Relaxed structures: In0.5Ga0.5P/In0.125Al0.375Ga0.5P on GaAs0.3125P0.6875(001)

Each layer is strained to the substrate's lattice, and an alloy is one quasirandom cell.

Bulk In0.5Ga0.5P, strained in its (001) plane (8 Ga, 8 In and 16 P atoms), relaxed in r2SCAN+rVV10:
32
Lattice="7.7824 0 0 0 7.7824 0 0 0 11.6193" pbc="T T T"
Ga 3.922 3.922 0.669
Ga 7.746 3.927 0.66
Ga 3.927 7.747 0.679
In 7.745 7.748 0.674
P 1.942 3.894 1.942
P 2.053 0.004 2.058
P 5.834 3.995 2.06
P 5.726 7.679 2.177
In 1.99 1.988 3.576
In 5.799 1.983 3.58
In 1.984 5.8 3.572
Ga 5.799 5.799 3.571
P 7.676 5.835 4.957
P 0.005 1.94 5.083
P 4 5.727 5.083
P 3.893 2.053 5.21
Ga 3.929 3.929 6.597
In 7.746 3.929 6.587
In 3.928 7.744 6.594
In 7.741 7.738 6.59
P 2.049 4.002 7.991
P 5.733 3.895 8.107
P 1.942 7.675 8.109
P 5.834 0.003 8.224
In 1.981 1.983 9.494
Ga 5.801 1.981 9.505
Ga 1.981 5.801 9.49
Ga 5.806 5.806 9.497
P 0.001 5.732 10.784
P 7.677 2.05 10.893
P 3.895 5.833 10.893
P 3.997 1.944 11.002

Bulk In0.125Al0.375Ga0.5P, strained in its (001) plane (6 Al, 8 Ga, 2 In and 16 P atoms), relaxed in r2SCAN+rVV10:
32
Lattice="7.7824 0 0 0 7.7824 0 0 0 11.0022" pbc="T T T"
In 0 0.001 0.685
In 3.891 0.003 0.685
Ga 0.005 3.886 0.688
Al 3.89 3.888 0.683
P 1.946 3.891 2.068
P 5.838 3.888 2.062
P 1.945 0.001 2.24
P 5.837 7.781 2.243
Ga 1.944 1.981 3.493
Ga 5.839 1.981 3.492
Ga 1.942 5.803 3.494
Al 5.837 5.799 3.489
P 0.001 1.962 4.84
P 3.891 1.96 4.839
P 0 5.822 4.84
P 3.89 5.822 4.839
Ga 0.004 0.003 6.187
Al 3.891 0.001 6.19
Ga 0.003 3.891 6.187
Ga 3.888 3.889 6.185
P 1.945 3.895 7.517
P 5.837 3.892 7.515
P 1.945 0.003 7.56
P 5.839 0 7.559
Ga 1.941 1.979 8.884
Al 5.838 1.975 8.884
Al 1.943 5.811 8.892
Al 5.839 5.807 8.888
P -0.001 2.039 10.227
P 3.889 2.041 10.223
P 0 5.739 10.23
P 3.892 5.74 10.226

A superlattice of the two layers (8 Al, 24 Ga, 16 In and 48 P atoms), relaxed in r2SCAN:
96
Lattice="7.7824 0 0 0 7.7824 0 0 0 33.9322" pbc="T T T"
Ga 3.908 3.908 0.707
Ga 7.765 3.911 0.708
Ga 3.913 7.764 0.671
In 7.762 7.769 0.711
P 1.947 3.893 1.996
P 2.067 0.006 2.089
P 5.833 3.972 2.078
P 5.717 7.694 2.174
In 1.995 1.983 3.61
In 5.799 1.975 3.608
In 1.986 5.807 3.605
Ga 5.796 5.801 3.562
P 7.665 5.835 4.964
P 0.006 1.937 5.105
P 4.011 5.727 5.094
P 3.898 2.052 5.235
Ga 3.933 3.932 6.61
In 7.745 3.93 6.599
In 3.929 7.739 6.602
In 7.737 7.733 6.602
P 2.052 4.003 8
P 5.733 3.894 8.12
P 1.943 7.671 8.112
P 5.832 0.002 8.231
In 1.985 1.977 9.495
Ga 5.798 1.976 9.511
Ga 1.985 5.804 9.494
Ga 5.804 5.81 9.502
P 0.002 5.734 10.775
P 7.678 2.045 10.886
P 3.897 5.841 10.9
P 3.998 1.932 11.012
Ga 3.923 3.922 12.275
Ga 7.744 3.927 12.256
Ga 3.933 7.741 12.328
In 7.746 7.743 12.284
P 1.937 3.897 13.527
P 5.837 3.999 13.656
P 2.036 7.781 13.687
P 5.754 7.664 13.819
In 1.959 2.008 15.168
In 5.821 1.997 15.176
In 1.956 5.778 15.177
Ga 5.819 5.769 15.205
P 7.689 5.731 16.632
P 0.001 2.046 16.72
P 3.979 5.707 16.662
P 3.886 2.059 16.752
Ga 7.762 3.91 18.131
In 3.906 7.754 18.117
In 7.762 7.759 18.114
Al 3.905 3.906 18.161
P 1.934 3.918 19.5
P 5.841 3.899 19.534
P 1.941 7.766 19.654
P 5.835 7.779 19.694
Ga 1.939 1.979 20.899
Ga 5.839 1.98 20.936
Ga 1.936 5.81 20.94
Al 5.837 5.807 20.947
P 0.007 1.961 22.267
P 3.88 1.96 22.264
P 0 5.826 22.285
P 3.884 5.825 22.281
Ga 0.006 0.008 23.617
Al 3.887 0.005 23.62
Ga 0.005 3.888 23.617
Ga 3.884 3.886 23.615
P 1.944 3.895 24.948
P 5.836 3.89 24.942
P 1.943 0.005 24.986
P 5.84 0.003 24.981
Ga 1.939 1.976 26.307
Al 5.84 1.972 26.305
Al 1.941 5.816 26.312
Al 5.842 5.812 26.307
P 0 2.034 27.648
P 3.89 2.03 27.631
P 3.89 5.754 27.636
P 0.002 5.745 27.653
In 0.006 0.004 29.119
In 3.888 0.006 29.114
Ga 0.009 3.884 29.101
Al 3.889 3.888 29.065
P 5.82 3.892 30.438
P 1.968 3.884 30.459
P 1.948 0.01 30.683
P 5.837 0.007 30.67
Ga 1.963 2.006 31.927
Ga 5.824 2.01 31.888
Ga 1.964 5.781 31.892
Al 5.827 5.783 31.876
P 7.765 2.057 33.217
P 7.78 5.728 33.181
P 3.901 5.81 33.25
P 3.916 1.972 33.286
